Relaxed crystal structures

Tl3AsS3 (R3m), relaxed in r2SCAN+rVV10:
{"group": "R3m", "cell": {"a": 10.056, "c": 6.459}, "sites": [["Tl", "9b", 0.1341, 0.8659, 0.43], ["As", "3a", 0, 0, 0.8098], ["S", "9b", 0.1205, 0.8795, -0.0743]]}

Tl2S (R-3m), relaxed in r2SCAN+rVV10:
{"group": "R-3m", "cell": {"a": 4.064, "c": 18.848}, "sites": [["Tl", "6c", 0, 0, 0.2429], ["S", "3a", 0, 0, 0]]}

RbTl5S3 (Cm), relaxed in r2SCAN+rVV10:
{"group": "Cm", "cell": {"a": 7.203, "b": 12.36, "c": 6.167, "beta": 90.93}, "sites": [["Rb", "2a", 0.62, 0, 0.924], ["Tl", "4b", 0.6799, 0.3123, -0.039], ["Tl", "2a", 0.2888, 0, 0.4858], ["Tl", "4b", 0.8535, 0.1477, 0.4902], ["S", "2a", 0.0231, 0, 0.1461], ["S", "4b", -0.0069, 0.3269, 0.2761]]}

RbTl5S3 (Cm), relaxed in r2SCAN+rVV10:
{"group": "Cm", "cell": {"a": 7.04, "b": 12.709, "c": 6.121, "beta": 86.91}, "sites": [["Rb", "2a", 0.295, 0, 0.585], ["Tl", "4b", 0.8604, 0.1462, 0.5404], ["Tl", "2a", 0.6547, 0, 0.0168], ["Tl", "4b", 0.7169, 0.3106, 0.012], ["S", "2a", 1.0211, 0, 0.1684], ["S", "4b", 0.0256, 0.324, 0.3145]]}
